Relaxed structures: V(110) on Sr-ended SrZrO3(101) (orthorhombic perovskite structure)

The metal film is strained to fit the substrate, and the learned potential PET-MAD placed it. DFT then relaxed the substrate's upper half and the film's two nearest planes, with the rest of the film rigid.

The interface (48 O, 16 Sr, 84 V and 16 Zr atoms), relaxed in r2SCAN+rVV10:
164
Lattice="0 -8.1875 0 16.4056 0 0 0 0 26.3452" pbc="T T F"
O 4.224 -6.146 5.5
O 12.426 -6.146 5.5
O 2.16 -3.95 5.731
O 10.363 -3.95 5.731
O 8.1 -2.052 5.691
O 16.303 -2.052 5.691
O 2.164 -0.163 5.724
O 10.367 -0.163 5.724
Zr 4.196 -8.124 5.964
Zr 12.399 -8.124 5.964
Zr 4.192 -4.167 5.963
Zr 12.395 -4.167 5.963
Zr 0.12 -4.082 5.985
Zr 8.323 -4.082 5.985
Zr 0.126 -0.016 5.985
Zr 8.329 -0.016 5.985
O 4.343 -2.051 6.148
O 12.546 -2.051 6.148
O 0.217 -6.143 6.199
O 8.42 -6.143 6.199
O 6.255 -8.082 6.282
O 14.457 -8.082 6.282
O 6.255 -4.208 6.286
O 14.458 -4.208 6.286
Sr 2.253 -2.051 7.576
Sr 10.456 -2.051 7.576
Sr 6.393 -2.047 7.815
Sr 14.596 -2.047 7.815
O 3.889 -7.863 7.914
O 12.092 -7.863 7.914
O 3.889 -4.418 7.914
O 12.092 -4.418 7.914
O 0.383 -3.769 7.916
O 8.586 -3.769 7.916
O 0.383 -0.325 7.916
O 8.586 -0.325 7.916
Sr 6.082 -6.141 8.014
Sr 14.284 -6.141 8.014
Sr 2.035 -6.141 8.07
Sr 10.238 -6.141 8.07
O 8.089 -6.166 9.627
O 16.324 -6.136 9.604
O 12.123 -2.05 9.605
O 3.923 -2.025 9.622
O 6.213 -0.169 9.623
O 6.216 -3.937 9.691
O 14.416 -3.956 9.864
O 14.414 -0.14 9.876
Zr 0.104 -8.177 10.035
Zr 0.107 -4.082 10.018
Zr 8.261 -4.119 9.985
Zr 12.336 -4.066 9.997
Zr 4.177 -4.028 9.968
Zr 4.188 -0.023 9.957
Zr 8.252 -0.019 9.974
Zr 12.332 -0.037 10.019
O 2.142 -8.026 10.237
O 10.275 -8.003 10.245
O 4.281 -6.119 10.169
O 10.289 -4.311 10.19
O 2.134 -4.244 10.201
O 12.493 -6.148 10.252
O 8.36 -2.072 10.279
O 0.151 -2.038 10.384
Sr 6.127 -6.161 11.744
Sr 10.361 -2.061 11.748
Sr 6.356 -2.034 11.726
Sr 2.187 -6.114 11.84
Sr 14.473 -6.116 11.781
Sr 2.284 -2.022 11.776
Sr 14.414 -2.046 11.782
Sr 10.217 -6.126 11.865
O 7.815 -7.971 12.05
O 8.001 -4.559 12.044
O 4.422 -3.616 12.028
O 4.579 -0.244 12.035
O 0.031 -7.689 12.085
O 0.051 -4.549 12.073
O 12.372 -3.649 12.058
O 12.392 -0.499 12.076
V 7.667 -7.99 14.005
V 0.237 -7.592 14.038
V 7.789 -4.814 14.016
V 0.139 -4.566 14.014
V 12.294 -3.627 14.014
V 4.64 -3.36 14.007
V 12.184 -0.604 14.047
V 4.755 -0.22 14.002
V 9.791 -6.965 14.688
V 2.67 -6.765 14.711
V 12.127 -6.243 14.696
V 5.237 -5.78 14.707
V 14.411 -5.46 14.699
V 9.919 -4.208 14.702
V 2.522 -3.972 14.696
V 14.437 -2.765 14.695
V 7.183 -2.409 14.709
V 0.321 -1.947 14.675
V 9.753 -1.44 14.682
V 2.648 -1.237 14.669
V 14.419 -0.016 14.661
V 3.902 -7.601 16.526
V 6.258 -6.87 16.466
V 15.589 -6.431 16.534
V 8.555 -6.033 16.514
V 1.526 -5.672 16.524
V 6.218 -4.096 16.454
V 10.91 -2.513 16.516
V 3.883 -2.158 16.512
V 13.257 -1.767 16.529
V 6.18 -1.318 16.47
V 8.537 -0.596 16.522
V 10.913 -7.995 16.569
V 13.278 -7.235 16.616
V 10.89 -5.255 16.627
V 3.889 -4.885 16.582
V 13.258 -4.476 16.579
V 15.587 -3.719 16.575
V 8.548 -3.304 16.583
V 1.548 -2.935 16.622
V 15.567 -0.965 16.611
V 1.521 -0.203 16.565
V 7.391 -7.8 18.631
V 0.36 -7.41 18.631
V 9.735 -7.02 18.631
V 2.704 -6.63 18.631
V 12.078 -6.24 18.631
V 5.047 -5.85 18.631
V 14.422 -5.461 18.631
V 7.391 -5.071 18.631
V 0.36 -4.681 18.631
V 9.735 -4.291 18.631
V 2.704 -3.901 18.631
V 12.078 -3.511 18.631
V 5.047 -3.121 18.631
V 14.422 -2.731 18.631
V 7.391 -2.342 18.631
V 0.36 -1.952 18.631
V 9.735 -1.562 18.631
V 2.704 -1.172 18.631
V 12.078 -0.782 18.631
V 5.047 -0.392 18.631
V 14.422 -0.002 18.631
V 10.906 -7.995 20.735
V 3.875 -7.605 20.735
V 13.25 -7.215 20.735
V 6.219 -6.825 20.735
V 15.594 -6.435 20.735
V 8.563 -6.045 20.735
V 1.532 -5.656 20.735
V 10.906 -5.266 20.735
V 3.875 -4.876 20.735
V 13.25 -4.486 20.735
V 6.219 -4.096 20.735
V 15.594 -3.706 20.735
V 8.563 -3.316 20.735
V 1.532 -2.926 20.735
V 10.906 -2.537 20.735
V 3.875 -2.147 20.735
V 13.25 -1.757 20.735
V 6.219 -1.367 20.735
V 15.594 -0.977 20.735
V 8.563 -0.587 20.735
V 1.532 -0.197 20.735

The substrate's slab alone (48 O, 16 Sr and 16 Zr atoms), relaxed in r2SCAN+rVV10:
80
Lattice="0 -8.1875 0 16.4056 0 0 0 0 26.3452" pbc="T T F"
O 4.224 -6.146 5.5
O 12.426 -6.146 5.5
O 2.16 -3.95 5.731
O 10.363 -3.95 5.731
O 8.1 -2.052 5.691
O 16.303 -2.052 5.691
O 2.164 -0.163 5.724
O 10.367 -0.163 5.724
Zr 4.196 -8.124 5.964
Zr 12.399 -8.124 5.964
Zr 4.192 -4.167 5.963
Zr 12.395 -4.167 5.963
Zr 0.12 -4.082 5.985
Zr 8.323 -4.082 5.985
Zr 0.126 -0.016 5.985
Zr 8.329 -0.016 5.985
O 4.343 -2.051 6.148
O 12.546 -2.051 6.148
O 0.217 -6.143 6.199
O 8.42 -6.143 6.199
O 6.255 -8.082 6.282
O 14.457 -8.082 6.282
O 6.255 -4.208 6.287
O 14.458 -4.208 6.287
Sr 2.253 -2.051 7.576
Sr 10.456 -2.051 7.576
Sr 6.393 -2.047 7.815
Sr 14.596 -2.047 7.815
O 3.889 -7.863 7.914
O 12.092 -7.863 7.914
O 3.889 -4.418 7.914
O 12.092 -4.418 7.914
O 0.383 -3.769 7.916
O 8.586 -3.769 7.916
O 0.383 -0.325 7.916
O 8.586 -0.325 7.916
Sr 6.082 -6.141 8.014
Sr 14.284 -6.141 8.014
Sr 2.035 -6.141 8.07
Sr 10.238 -6.141 8.07
O 7.984 -6.142 9.688
O 16.171 -6.139 9.689
O 3.743 -2.047 9.717
O 11.924 -2.047 9.721
O 6.223 -3.743 9.777
O 14.427 -3.721 9.773
O 6.223 -0.357 9.777
O 14.427 -0.368 9.781
Zr 0.077 -4.067 10.037
Zr 4.167 -4.093 10.02
Zr 8.276 -4.07 10.034
Zr 12.371 -4.093 10.018
Zr 0.075 -0.024 10.035
Zr 4.167 -0.001 10.015
Zr 8.277 -0.025 10.037
Zr 12.37 -0.002 10.023
O 2.115 -7.798 10.224
O 10.315 -7.806 10.243
O 4.585 -6.141 10.173
O 12.791 -6.14 10.171
O 2.114 -4.481 10.236
O 10.316 -4.472 10.24
O 0.343 -2.045 10.447
O 8.53 -2.048 10.447
Sr 10.631 -2.051 11.811
Sr 14.422 -2.052 11.806
Sr 2.428 -2.027 11.824
Sr 6.217 -2.043 11.804
Sr 6.284 -6.138 11.911
Sr 14.496 -6.137 11.911
O 8.057 -7.814 12.032
O 16.29 -7.812 12.034
Sr 1.774 -6.143 11.977
Sr 9.955 -6.136 11.979
O 8.068 -4.477 12.033
O 16.265 -4.469 12.033
O 4.332 -3.737 12.009
O 12.534 -3.729 12.009
O 4.313 -0.371 12.013
O 12.532 -0.372 12.01

The substrate's slab alone (48 O, 16 Sr and 16 Zr atoms), relaxed in r2SCAN+rVV10:
80
Lattice="0 -8.1875 0 16.4056 0 0 0 0 26.3452" pbc="T T F"
O 4.224 -6.146 5.5
O 12.426 -6.146 5.5
O 2.16 -3.95 5.731
O 10.363 -3.95 5.731
O 8.1 -2.052 5.691
O 16.303 -2.052 5.691
O 2.164 -0.163 5.724
O 10.367 -0.163 5.724
Zr 4.196 -8.124 5.964
Zr 12.399 -8.124 5.964
Zr 4.192 -4.167 5.963
Zr 12.395 -4.167 5.963
Zr 0.12 -4.082 5.985
Zr 8.323 -4.082 5.985
Zr 0.126 -0.016 5.985
Zr 8.329 -0.016 5.985
O 4.343 -2.051 6.148
O 12.546 -2.051 6.148
O 0.217 -6.143 6.199
O 8.42 -6.143 6.199
O 6.255 -8.082 6.282
O 14.457 -8.082 6.282
O 6.255 -4.208 6.287
O 14.458 -4.208 6.287
Sr 2.253 -2.051 7.576
Sr 10.456 -2.051 7.576
Sr 6.393 -2.047 7.815
Sr 14.596 -2.047 7.815
O 3.889 -7.863 7.914
O 12.092 -7.863 7.914
O 3.889 -4.418 7.914
O 12.092 -4.418 7.914
O 0.383 -3.769 7.916
O 8.586 -3.769 7.916
O 0.383 -0.325 7.916
O 8.586 -0.325 7.916
Sr 6.082 -6.141 8.014
Sr 14.284 -6.141 8.014
Sr 2.035 -6.141 8.07
Sr 10.238 -6.141 8.07
O 7.948 -6.14 9.675
O 16.151 -6.14 9.675
O 3.722 -2.046 9.721
O 11.925 -2.046 9.721
O 6.225 -3.711 9.774
O 14.428 -3.711 9.774
O 6.225 -0.382 9.774
O 14.428 -0.382 9.774
Zr 4.165 -8.186 10.015
Zr 12.368 -8.186 10.015
Zr 0.083 -4.069 10.03
Zr 4.166 -4.094 10.015
Zr 8.286 -4.069 10.03
Zr 12.369 -4.094 10.015
Zr 0.083 -0.024 10.031
Zr 8.286 -0.024 10.031
O 2.116 -7.762 10.214
O 10.319 -7.762 10.214
O 4.606 -6.14 10.169
O 12.809 -6.14 10.169
O 2.116 -4.515 10.215
O 10.319 -4.515 10.215
O 0.362 -2.046 10.442
O 8.565 -2.046 10.442
Sr 2.435 -2.048 11.838
Sr 6.214 -2.046 11.777
Sr 10.638 -2.048 11.838
Sr 14.417 -2.046 11.777
Sr 6.317 -6.14 11.894
Sr 14.52 -6.14 11.894
O 8.085 -7.814 12.032
O 16.287 -7.814 12.032
Sr 1.787 -6.14 11.982
Sr 9.99 -6.14 11.982
O 8.084 -4.464 12.033
O 16.287 -4.464 12.033
O 4.311 -3.724 12.006
O 12.514 -3.724 12.006
O 4.31 -0.369 12.006
O 12.513 -0.369 12.006

The strained film alone (84 V atoms), relaxed in r2SCAN+rVV10:
84
Lattice="0 -8.1875 0 16.4056 0 0 0 0 26.3452" pbc="T T F"
V 7.102 -8.022 14.434
V 0.071 -7.633 14.434
V 9.446 -7.243 14.434
V 2.415 -6.853 14.434
V 11.789 -6.463 14.434
V 4.758 -6.073 14.434
V 14.133 -5.683 14.434
V 7.102 -5.293 14.434
V 0.071 -4.903 14.434
V 9.446 -4.514 14.434
V 2.415 -4.124 14.434
V 11.789 -3.734 14.434
V 4.758 -3.344 14.434
V 14.133 -2.954 14.434
V 7.102 -2.564 14.434
V 0.071 -2.174 14.434
V 9.446 -1.784 14.434
V 2.415 -1.395 14.434
V 11.789 -1.005 14.434
V 4.758 -0.615 14.434
V 14.133 -0.225 14.434
V 3.586 -7.829 16.402
V 12.961 -7.439 16.402
V 5.93 -7.049 16.402
V 15.305 -6.66 16.402
V 8.274 -6.27 16.402
V 1.243 -5.88 16.402
V 10.617 -5.49 16.402
V 3.586 -5.1 16.402
V 12.961 -4.71 16.402
V 5.93 -4.32 16.402
V 15.305 -3.931 16.402
V 8.274 -3.541 16.402
V 1.243 -3.151 16.402
V 10.617 -2.761 16.402
V 3.586 -2.371 16.402
V 12.961 -1.981 16.402
V 5.93 -1.591 16.402
V 15.305 -1.201 16.402
V 8.274 -0.812 16.402
V 1.243 -0.422 16.402
V 10.617 -0.032 16.402
V 7.102 -8.025 18.486
V 0.071 -7.635 18.486
V 9.446 -7.245 18.486
V 2.415 -6.855 18.486
V 11.789 -6.465 18.486
V 4.758 -6.075 18.486
V 14.133 -5.686 18.486
V 7.102 -5.296 18.486
V 0.071 -4.906 18.486
V 9.446 -4.516 18.486
V 2.415 -4.126 18.486
V 11.789 -3.736 18.486
V 4.758 -3.346 18.486
V 14.133 -2.956 18.486
V 7.102 -2.567 18.486
V 0.071 -2.177 18.486
V 9.446 -1.787 18.486
V 2.415 -1.397 18.486
V 11.789 -1.007 18.486
V 4.758 -0.617 18.486
V 14.133 -0.227 18.486
V 3.587 -7.83 20.591
V 12.961 -7.44 20.591
V 5.93 -7.05 20.591
V 15.305 -6.66 20.591
V 8.274 -6.27 20.591
V 1.243 -5.881 20.591
V 10.617 -5.491 20.591
V 3.587 -5.101 20.591
V 12.961 -4.711 20.591
V 5.93 -4.321 20.591
V 15.305 -3.931 20.591
V 8.274 -3.541 20.591
V 1.243 -3.151 20.591
V 10.617 -2.762 20.591
V 3.587 -2.372 20.591
V 12.961 -1.982 20.591
V 5.93 -1.592 20.591
V 15.305 -1.202 20.591
V 8.274 -0.812 20.591
V 1.243 -0.422 20.591
V 10.617 -0.032 20.591
